Relaxed structures: P-6m2 TaN(11-20) on P63/mcm Ti5Si3(0001)

7 cells of TaN(11-20) on 2 of Ti5Si3(0001), with [1-10-2] along [11-20]; the film is strained by −2.4% and −4.0% in the plane and +1.7% along its normal. The learned potential PET-MAD placed the film on the substrate, for up to three pairs of terminations. DFT then relaxed up to 6 Å on each side of the interface, with the rest of the substrate held and the rest of the film rigid, and the same atoms of each slab alone.

The interface (56 N, 30 Si, 56 Ta and 50 Ti atoms), relaxed in r2SCAN+rVV10:
192
Lattice="7.44 0 0 0 12.8864 0 0 0 38.4" pbc="T T F"
Si 2.897 0.001 7.592
Si 5.994 2.507 7.594
Si 2.274 3.939 7.595
Si 6.617 6.444 7.592
Si 2.273 8.951 7.594
Si 5.994 10.382 7.595
Ti 5.627 0.003 7.693
Ti 0.911 1.574 7.689
Ti 4.629 4.874 7.692
Ti 1.907 6.446 7.693
Ti 4.631 8.018 7.689
Ti 0.909 11.318 7.692
Ti 3.72 2.148 8.658
Ti 7.439 4.296 8.658
Ti 0 8.591 8.658
Ti 3.719 10.739 8.658
Si 4.505 0 10.077
Ti 6.518 1.597 10.114
Si 1.468 2.542 10.075
Si 5.188 3.9 10.077
Ti 2.799 4.844 10.115
Si 0.785 6.443 10.077
Ti 5.565 6.442 10.111
Ti 2.797 8.041 10.114
Si 5.188 8.985 10.075
Si 1.468 10.343 10.077
Ti 6.519 11.288 10.115
Ti 1.845 12.885 10.111
Ti 3.72 2.148 11.347
Ti 0 4.295 11.346
Ti 0 8.591 11.347
Ti 3.72 10.738 11.346
Si 2.918 0 12.627
Ti 5.58 0 12.627
Ti 0.93 1.611 12.627
Si 5.981 2.527 12.627
Si 2.261 3.916 12.627
Ti 4.65 4.832 12.627
Ti 1.86 6.443 12.627
Si 6.638 6.443 12.627
Ti 4.65 8.054 12.627
Si 2.261 8.97 12.627
Si 5.981 10.36 12.627
Ti 0.93 11.275 12.627
Ti 3.736 2.177 13.887
Ti 0.007 4.33 13.912
Ti 7.389 8.575 13.946
Ti 3.726 10.72 13.917
Ti 1.809 0.031 15.029
Ti 6.526 1.536 15.046
Si 1.438 2.566 15.089
Ti 2.876 4.892 15.123
Si 1.415 10.353 15.074
Ti 6.445 11.308 15.078
Si 4.42 0.023 15.217
Si 0.837 6.464 15.154
Si 5.255 3.934 15.25
Ti 5.621 6.476 15.305
Ti 2.791 8.072 15.327
Si 5.173 9.005 15.37
Ti 3.584 2.35 16.446
Ti 3.556 10.767 16.547
Ti 0.237 4.375 16.567
Ti 0.035 8.511 16.637
Si 5.95 2.637 17.269
Ti 0.691 11.544 17.271
Si 2.979 0.171 17.383
Si 5.816 10.318 17.443
Ti 0.747 1.488 17.6
Ti 5.615 12.866 17.608
Ti 4.537 4.903 17.68
Si 2.176 9.121 17.93
Si 6.643 6.399 18.067
Si 2.211 3.655 18.255
Ti 2.24 6.377 18.735
Ti 4.766 8.244 18.661
Ti 4.457 1.825 19.101
Ti 7.192 3.85 19.209
Ti 7.392 9.902 19.256
Ti 2.181 11.765 19.305
Ta 6.668 0.085 20.393
Ta 4.548 11.109 20.446
Ta 1.362 1.931 20.541
N 5.503 3.476 20.532
Ta 3.39 3.845 20.539
Ta 5.492 5.636 20.456
Ta 0.211 7.426 20.486
N 4.491 8.982 20.531
Ta 2.408 9.224 20.528
N 0.134 5.28 20.625
N 2.283 7.112 20.585
N 3.388 1.73 20.739
N 6.613 10.902 20.692
N 1.3 12.738 20.713
Ta 2.917 0.091 22.011
N 7.158 1.618 21.963
Ta 5.019 1.947 21.987
N 1.815 3.487 22.035
Ta 7.115 3.783 22.007
N 3.94 5.329 22.017
Ta 1.787 5.637 21.993
N 6.075 7.152 21.991
Ta 3.947 7.46 21.967
N 0.776 8.976 22.006
Ta 6.078 9.304 21.975
N 2.927 10.809 21.998
Ta 0.782 11.148 22.005
N 5.046 12.661 21.957
Ta 6.61 0.102 23.481
N 3.439 1.629 23.515
Ta 1.294 1.943 23.502
N 5.545 3.468 23.503
Ta 3.41 3.791 23.51
N 0.228 5.309 23.51
Ta 5.533 5.633 23.497
N 2.362 7.139 23.497
Ta 0.222 7.468 23.495
N 4.496 8.977 23.49
Ta 2.364 9.296 23.503
N 6.626 10.824 23.495
Ta 4.493 11.14 23.483
N 1.314 12.667 23.507
Ta 2.893 0.099 24.987
N 7.148 1.623 24.989
Ta 5.016 1.94 24.987
N 1.83 3.467 24.999
Ta 7.135 3.783 24.988
N 3.956 5.309 24.997
Ta 1.819 5.627 24.989
N 6.082 7.15 24.993
Ta 3.948 7.465 24.983
N 0.771 8.988 24.991
Ta 6.076 9.306 24.982
N 2.902 10.827 24.991
Ta 0.764 11.147 24.985
N 5.029 12.668 24.986
Ta 6.61 0.098 26.491
N 3.426 1.628 26.486
Ta 1.295 1.939 26.491
N 5.552 3.469 26.486
Ta 3.421 3.78 26.491
N 0.238 5.31 26.486
Ta 5.547 5.621 26.491
N 2.363 7.151 26.486
Ta 0.233 7.462 26.491
N 4.489 8.992 26.486
Ta 2.358 9.303 26.491
N 6.615 10.833 26.486
Ta 4.484 11.143 26.491
N 1.301 12.673 26.486
Ta 2.893 0.093 27.967
N 7.151 1.622 27.959
Ta 5.019 1.934 27.967
N 1.837 3.463 27.959
Ta 7.144 3.775 27.967
N 3.963 5.304 27.959
Ta 1.83 5.616 27.967
N 6.089 7.145 27.959
Ta 3.956 7.457 27.967
N 0.774 8.986 27.959
Ta 6.082 9.298 27.967
N 2.9 10.827 27.959
Ta 0.767 11.139 27.967
N 5.026 12.668 27.959
Ta 6.602 0.106 29.488
N 3.436 1.616 29.481
Ta 1.288 1.947 29.488
N 5.562 3.457 29.481
Ta 3.414 3.788 29.488
N 0.247 5.298 29.481
Ta 5.54 5.628 29.488
N 2.373 7.139 29.481
Ta 0.225 7.469 29.488
N 4.499 8.98 29.481
Ta 2.351 9.31 29.488
N 6.624 10.821 29.481
Ta 4.477 11.151 29.488
N 1.31 12.662 29.481
N 7.114 1.663 30.828
N 1.8 3.503 30.828
N 3.925 5.344 30.828
N 6.051 7.185 30.828
N 0.737 9.026 30.828
N 2.863 10.867 30.828
N 4.988 12.708 30.828
Ta 2.956 0.027 30.891
Ta 5.082 1.868 30.891
Ta 7.207 3.709 30.891
Ta 1.893 5.55 30.891
Ta 4.019 7.391 30.891
Ta 6.145 9.231 30.891
Ta 0.83 11.072 30.891

The strained slab of P-6m2 TaN(11-20) alone (56 N and 56 Ta atoms), relaxed in r2SCAN+rVV10:
112
Lattice="7.44 0 0 0 12.8864 0 0 0 24" pbc="T T F"
Ta 6.649 0.074 6.815
Ta 1.335 1.915 6.815
Ta 3.46 3.756 6.815
Ta 5.586 5.597 6.815
Ta 0.272 7.438 6.815
Ta 2.397 9.279 6.815
Ta 4.523 11.12 6.815
N 3.369 1.713 6.884
N 5.495 3.554 6.884
N 0.18 5.395 6.884
N 2.306 7.236 6.884
N 4.432 9.077 6.884
N 6.558 10.918 6.884
N 1.243 12.759 6.884
Ta 2.865 0.146 8.241
N 7.124 1.669 8.24
Ta 4.991 1.987 8.241
N 1.81 3.51 8.24
Ta 7.116 3.828 8.241
N 3.936 5.351 8.24
Ta 1.802 5.669 8.241
N 6.062 7.192 8.24
Ta 3.928 7.51 8.241
N 0.747 9.033 8.24
Ta 6.054 9.351 8.241
N 2.873 10.873 8.24
Ta 0.739 11.192 8.241
N 4.999 12.714 8.24
Ta 6.596 0.133 9.75
Ta 1.282 1.973 9.75
Ta 3.407 3.814 9.75
Ta 5.533 5.655 9.75
Ta 0.219 7.496 9.75
Ta 2.344 9.337 9.75
Ta 4.47 11.178 9.75
N 3.42 1.651 9.759
N 5.546 3.492 9.759
N 0.231 5.333 9.759
N 2.357 7.174 9.759
N 4.483 9.014 9.759
N 6.608 10.855 9.759
N 1.294 12.696 9.759
Ta 2.878 0.129 11.241
N 7.138 1.654 11.246
Ta 5.004 1.97 11.241
N 1.823 3.495 11.246
Ta 7.13 3.811 11.241
N 3.949 5.336 11.246
Ta 1.815 5.652 11.241
N 6.075 7.177 11.246
Ta 3.941 7.493 11.241
N 0.76 9.018 11.246
Ta 6.067 9.334 11.241
N 2.886 10.858 11.246
Ta 0.752 11.175 11.241
N 5.012 12.699 11.246
Ta 6.598 0.128 12.747
N 3.415 1.658 12.742
Ta 1.284 1.969 12.747
N 5.541 3.499 12.742
Ta 3.41 3.81 12.747
N 0.227 5.34 12.742
Ta 5.536 5.651 12.747
N 2.352 7.181 12.742
Ta 0.221 7.492 12.747
N 4.478 9.022 12.742
Ta 2.347 9.333 12.747
N 6.604 10.863 12.742
Ta 4.473 11.174 12.747
N 1.289 12.703 12.742
Ta 2.882 0.123 14.223
N 7.14 1.652 14.214
Ta 5.008 1.964 14.223
N 1.826 3.493 14.214
Ta 7.133 3.805 14.223
N 3.952 5.334 14.214
Ta 1.819 5.646 14.223
N 6.077 7.175 14.214
Ta 3.945 7.487 14.223
N 0.763 9.016 14.214
Ta 6.07 9.328 14.223
N 2.889 10.857 14.214
Ta 0.756 11.169 14.223
N 5.015 12.698 14.214
Ta 6.591 0.136 15.743
N 3.425 1.646 15.737
Ta 1.277 1.977 15.743
N 5.55 3.487 15.737
Ta 3.403 3.817 15.743
N 0.236 5.328 15.737
Ta 5.528 5.658 15.743
N 2.362 7.169 15.737
Ta 0.214 7.499 15.743
N 4.487 9.01 15.737
Ta 2.34 9.34 15.743
N 6.613 10.851 15.737
Ta 4.465 11.181 15.743
N 1.299 12.692 15.737
Ta 2.945 0.057 17.146
N 7.103 1.693 17.084
Ta 5.071 1.898 17.146
N 1.788 3.534 17.084
Ta 7.196 3.739 17.146
N 3.914 5.374 17.084
Ta 1.882 5.58 17.146
N 6.04 7.215 17.084
Ta 4.008 7.42 17.146
N 0.726 9.056 17.084
Ta 6.133 9.261 17.146
N 2.851 10.897 17.084
Ta 0.819 11.102 17.146
N 4.977 12.738 17.084

The interface (56 N, 30 Si, 56 Ta and 50 Ti atoms), relaxed in r2SCAN+rVV10:
192
Lattice="7.44 0 0 0 12.8864 0 0 0 38.4" pbc="T T F"
Ti 3.716 2.153 7.187
Ti 7.436 8.596 7.187
Si 2.938 0.02 8.34
Si 5.954 2.535 8.34
Si 2.268 3.892 8.345
Si 6.658 6.463 8.34
Si 2.234 8.978 8.34
Si 5.988 10.336 8.345
Ti 5.614 0.019 8.572
Ti 0.928 1.572 8.572
Ti 4.617 4.86 8.573
Ti 1.894 6.462 8.572
Ti 4.648 8.015 8.572
Ti 0.898 11.303 8.573
Ti 7.437 4.296 9.517
Ti 3.717 10.739 9.517
Ti 3.721 2.148 9.669
Ti 0.001 8.591 9.669
Ti 1.859 0.005 10.934
Ti 6.507 1.605 10.934
Ti 2.797 4.831 10.935
Ti 5.579 6.448 10.934
Ti 2.787 8.048 10.934
Ti 6.517 11.274 10.935
Si 1.445 2.544 10.959
Si 5.2 3.919 10.959
Si 0.795 6.422 10.96
Si 5.165 8.988 10.959
Si 1.48 10.362 10.959
Si 4.515 12.866 10.96
Ti 3.719 2.148 12.208
Ti 7.439 4.295 12.211
Ti -0.001 8.591 12.208
Ti 3.719 10.738 12.211
Si 2.918 0 13.484
Ti 5.58 0 13.484
Ti 0.93 1.611 13.484
Si 5.981 2.527 13.484
Si 2.261 3.916 13.484
Ti 4.65 4.832 13.484
Ti 1.86 6.443 13.484
Si 6.638 6.443 13.484
Ti 4.65 8.054 13.484
Si 2.261 8.97 13.484
Si 5.981 10.36 13.484
Ti 0.93 11.275 13.484
Ti 3.744 2.08 14.772
Ti 7.436 4.33 14.775
Ti 0.039 8.594 14.809
Ti 3.724 10.793 14.84
Ti 6.63 1.618 15.88
Si 1.572 2.598 15.92
Si 5.133 3.87 15.929
Ti 6.603 11.35 15.868
Ti 2.756 4.88 16.039
Ti 5.502 6.457 15.951
Si 5.178 9.044 15.98
Ti 1.912 0.027 16.13
Ti 2.791 8.022 16.077
Si 1.526 10.368 16.149
Si 4.58 0.023 16.174
Si 0.731 6.47 16.189
Ti 7.319 4.223 17.221
Ti 7.366 8.691 17.379
Ti 3.808 2.122 17.511
Ti 3.786 10.707 17.661
Ti 6.289 0.408 18.181
Si 1.136 1.538 18.205
Ti 4.474 4.848 18.247
Si 6.174 10.863 18.241
Si 6.459 6.455 18.339
Si 2.143 3.836 18.437
Si 2.18 8.877 18.52
Ti 1.612 6.217 18.922
Ti 4.113 7.41 19.345
Ti 0.921 11.054 19.343
Ti 3.052 12.867 19.421
Ti 7.103 3.391 19.539
Ti 6.236 8.953 19.707
Si 5.038 1.7 19.762
Ta 3.409 10.109 20.817
Ta 5.559 11.924 20.792
Ta 0.209 0.898 20.853
Ta 2.315 2.741 20.85
Ta 4.482 4.581 20.942
Ta 6.617 6.41 20.927
Ta 1.314 8.291 20.936
N 1.245 6.198 20.967
N 0.207 11.69 21.046
N 2.304 0.677 21.067
N 6.529 4.332 21.132
N 3.414 8.016 21.083
N 4.411 2.506 21.16
N 5.471 9.864 21.159
N 6.073 0.586 22.375
Ta 3.93 0.897 22.407
N 0.768 2.438 22.41
Ta 6.079 2.757 22.436
N 2.857 4.278 22.368
Ta 0.75 4.598 22.38
N 4.999 6.123 22.417
Ta 2.865 6.445 22.364
N 7.133 7.958 22.431
Ta 4.992 8.281 22.418
N 1.839 9.805 22.404
Ta 7.128 10.132 22.403
N 3.945 11.638 22.38
Ta 1.811 11.962 22.363
N 2.356 0.595 23.897
Ta 0.221 0.911 23.898
N 4.475 2.434 23.913
Ta 2.337 2.758 23.896
N 6.607 4.276 23.915
Ta 4.459 4.601 23.904
N 1.292 6.118 23.899
Ta 6.596 6.439 23.913
N 3.414 7.959 23.91
Ta 1.284 8.278 23.909
N 5.543 9.806 23.916
Ta 3.405 10.127 23.896
N 0.232 11.646 23.898
Ta 5.531 11.96 23.89
N 6.073 0.595 25.396
Ta 3.938 0.913 25.39
N 0.76 2.436 25.398
Ta 6.065 2.753 25.396
N 2.884 4.278 25.394
Ta 0.75 4.596 25.389
N 5.008 6.118 25.399
Ta 2.874 6.437 25.389
N 7.136 7.962 25.402
Ta 4.999 8.279 25.395
N 1.823 9.806 25.398
Ta 7.127 10.122 25.391
N 3.948 11.644 25.396
Ta 1.812 11.962 25.386
N 2.351 0.601 26.892
Ta 0.221 0.912 26.896
N 4.477 2.442 26.892
Ta 2.346 2.753 26.896
N 6.603 4.282 26.892
Ta 4.472 4.593 26.896
N 1.288 6.123 26.892
Ta 6.598 6.434 26.896
N 3.414 7.964 26.892
Ta 1.283 8.275 26.896
N 5.54 9.805 26.892
Ta 3.409 10.116 26.896
N 0.226 11.646 26.892
Ta 5.535 11.957 26.896
N 6.077 0.595 28.364
Ta 3.944 0.907 28.373
N 0.762 2.436 28.364
Ta 6.07 2.748 28.373
N 2.888 4.277 28.364
Ta 0.755 4.589 28.373
N 5.014 6.118 28.364
Ta 2.881 6.43 28.373
N 7.139 7.959 28.364
Ta 5.007 8.271 28.373
N 1.825 9.8 28.364
Ta 7.132 10.111 28.373
N 3.951 11.64 28.364
Ta 1.818 11.952 28.373
N 2.361 0.589 29.887
Ta 0.213 0.919 29.893
N 4.487 2.43 29.887
Ta 2.339 2.76 29.893
N 6.612 4.271 29.887
Ta 4.465 4.601 29.893
N 1.298 6.112 29.887
Ta 6.59 6.442 29.893
N 3.424 7.952 29.887
Ta 1.276 8.283 29.893
N 5.549 9.793 29.887
Ta 3.402 10.124 29.893
N 0.235 11.634 29.887
Ta 5.528 11.965 29.893
N 6.039 0.635 31.234
N 0.725 2.476 31.234
N 2.851 4.317 31.234
N 4.976 6.158 31.234
N 7.102 7.999 31.234
N 1.788 9.84 31.234
N 3.913 11.681 31.234
Ta 4.007 0.84 31.297
Ta 6.133 2.681 31.297
Ta 0.818 4.522 31.297
Ta 2.944 6.363 31.297
Ta 5.07 8.204 31.297
Ta 7.195 10.045 31.297
Ta 1.881 11.886 31.297

The interface (56 N, 30 Si, 56 Ta and 50 Ti atoms), relaxed in r2SCAN+rVV10:
192
Lattice="7.44 0 0 0 12.8864 0 0 0 38.4" pbc="T T F"
Ti 3.717 2.154 7.337
Ti 7.436 4.294 7.336
Ti 7.437 8.597 7.337
Ti 3.716 10.737 7.336
Si 2.938 0.001 8.511
Si 5.97 2.546 8.516
Si 2.251 3.902 8.513
Si 6.658 6.444 8.511
Si 2.25 8.989 8.516
Si 5.971 10.345 8.513
Ti 5.593 0.002 8.756
Ti 0.925 1.598 8.755
Ti 4.643 4.849 8.755
Ti 1.873 6.446 8.756
Ti 4.645 8.041 8.755
Ti 0.922 11.292 8.755
Ti 3.72 2.147 9.834
Ti -0.001 4.296 9.833
Ti 0 8.59 9.834
Ti 3.719 10.739 9.833
Ti 6.512 1.607 11.135
Ti 2.793 4.834 11.136
Ti 5.579 6.441 11.135
Ti 2.792 8.05 11.135
Ti 6.513 11.277 11.136
Ti 1.859 12.885 11.135
Si 4.521 -0.001 11.176
Si 1.461 2.529 11.175
Si 5.181 3.912 11.175
Si 0.801 6.442 11.176
Si 5.181 8.973 11.175
Si 1.461 10.355 11.175
Ti 3.72 2.148 12.412
Ti 7.439 4.295 12.412
Ti 0 8.591 12.412
Ti 3.719 10.738 12.412
Si 2.918 0 13.69
Ti 5.58 0 13.69
Ti 0.93 1.611 13.69
Si 5.981 2.527 13.69
Si 2.261 3.916 13.69
Ti 4.65 4.832 13.69
Ti 1.86 6.443 13.69
Si 6.638 6.443 13.69
Ti 4.65 8.054 13.69
Si 2.261 8.97 13.69
Si 5.981 10.36 13.69
Ti 0.93 11.275 13.69
Ti 3.691 2.14 14.963
Ti 7.43 4.312 15.019
Ti 0.021 8.573 15.05
Ti 3.761 10.74 15.006
Ti 6.596 11.396 16.124
Ti 6.496 1.636 16.188
Si 5.119 3.951 16.167
Ti 2.707 4.843 16.217
Ti 5.512 6.475 16.153
Ti 2.847 7.94 16.203
Si 1.521 10.318 16.249
Ti 1.88 12.884 16.179
Si 4.515 0.029 16.299
Si 1.436 2.559 16.314
Si 5.268 9.019 16.343
Si 0.702 6.424 16.42
Ti 3.804 2.26 17.574
Ti 3.706 10.646 17.637
Ti 7.166 4.172 17.779
Ti 0.241 8.658 17.829
Si 3.181 0.069 18.497
Ti 0.872 1.363 18.517
Ti 4.204 5.068 18.498
Si 6.187 10.681 18.476
Ti 5.822 0.241 18.645
Si 6.398 6.471 18.642
Si 2.666 8.495 18.729
Si 2.07 3.618 18.777
Ti 1.439 6.099 19.014
Si 5.656 2.711 19.157
Ti 1.496 11.206 19.334
Ti 5.148 8.567 19.47
N 0.404 0.956 20.769
Ta 2.493 1.154 20.801
Ta 0.394 3.082 20.78
Ta 5.77 4.946 20.784
Ta 4.538 12.101 20.776
N 5.735 2.824 20.933
N 3.735 4.689 20.877
Ta 3.584 6.777 20.875
Ta 1.385 8.596 20.892
Ta 6.761 10.399 20.906
N 1.495 6.504 20.961
N 6.717 8.346 20.989
N 4.667 10.032 20.979
N 2.438 11.913 20.952
N 4.106 0.887 22.247
Ta 6.233 1.206 22.21
N 2.005 2.762 22.258
Ta 4.133 3.095 22.256
N 7.339 4.611 22.29
Ta 2.024 4.931 22.253
N 5.187 6.431 22.337
Ta 7.311 6.769 22.32
Ta 3.029 10.421 22.331
N 6.198 11.955 22.302
Ta 0.906 12.277 22.291
N 3.01 8.279 22.357
Ta 5.169 8.593 22.373
N 0.896 10.119 22.399
N 0.37 0.917 23.775
Ta 2.518 1.231 23.784
N 5.697 2.739 23.77
Ta 0.398 3.068 23.775
N 3.576 4.58 23.792
Ta 5.717 4.906 23.806
N 1.443 6.42 23.815
Ta 3.58 6.742 23.834
N 4.62 10.119 23.849
N 2.497 11.957 23.815
Ta 4.638 12.279 23.799
N 6.758 8.268 23.857
Ta 1.447 8.587 23.851
Ta 6.762 10.44 23.855
N 4.101 0.911 25.292
Ta 6.237 1.234 25.276
N 1.977 2.746 25.29
Ta 4.113 3.066 25.283
N 7.295 4.581 25.299
Ta 1.988 4.902 25.292
N 5.166 6.423 25.313
Ta 7.3 6.74 25.311
N 3.038 8.273 25.322
Ta 5.171 8.587 25.323
N 0.911 10.123 25.326
Ta 3.045 10.438 25.311
N 6.222 11.969 25.308
Ta 0.921 12.283 25.297
N 0.383 0.912 26.802
Ta 2.514 1.224 26.806
N 5.697 2.753 26.802
Ta 0.388 3.064 26.806
N 3.572 4.594 26.802
Ta 5.702 4.905 26.806
N 1.446 6.435 26.802
Ta 3.577 6.746 26.806
N 6.76 8.276 26.802
Ta 1.451 8.587 26.806
N 4.635 10.117 26.802
Ta 6.765 10.428 26.806
N 2.509 11.958 26.802
Ta 4.64 12.269 26.806
N 4.098 0.907 28.274
Ta 6.231 1.219 28.283
N 1.972 2.748 28.274
Ta 4.105 3.06 28.283
N 7.286 4.589 28.274
Ta 1.979 4.901 28.283
N 5.161 6.429 28.274
Ta 7.294 6.742 28.283
N 3.035 8.27 28.274
Ta 5.168 8.582 28.283
N 0.909 10.111 28.274
Ta 3.042 10.423 28.283
N 6.224 11.952 28.274
Ta 0.916 12.264 28.283
N 0.374 0.901 29.797
Ta 2.521 1.231 29.803
N 5.688 2.742 29.797
Ta 0.396 3.072 29.803
N 3.562 4.583 29.797
Ta 5.71 4.913 29.803
N 1.436 6.424 29.797
Ta 3.584 6.754 29.803
N 6.751 8.264 29.797
Ta 1.458 8.595 29.803
N 4.625 10.105 29.797
Ta 6.773 10.436 29.803
N 2.499 11.946 29.797
Ta 4.647 12.277 29.803
N 4.135 0.947 31.144
N 2.01 2.788 31.144
N 7.324 4.629 31.144
N 5.198 6.47 31.144
N 3.072 8.311 31.144
N 0.947 10.152 31.144
N 6.261 11.993 31.144
Ta 6.168 1.152 31.206
Ta 4.042 2.993 31.206
Ta 1.916 4.834 31.206
Ta 7.23 6.675 31.206
Ta 5.105 8.516 31.206
Ta 2.979 10.357 31.206
Ta 0.853 12.198 31.206
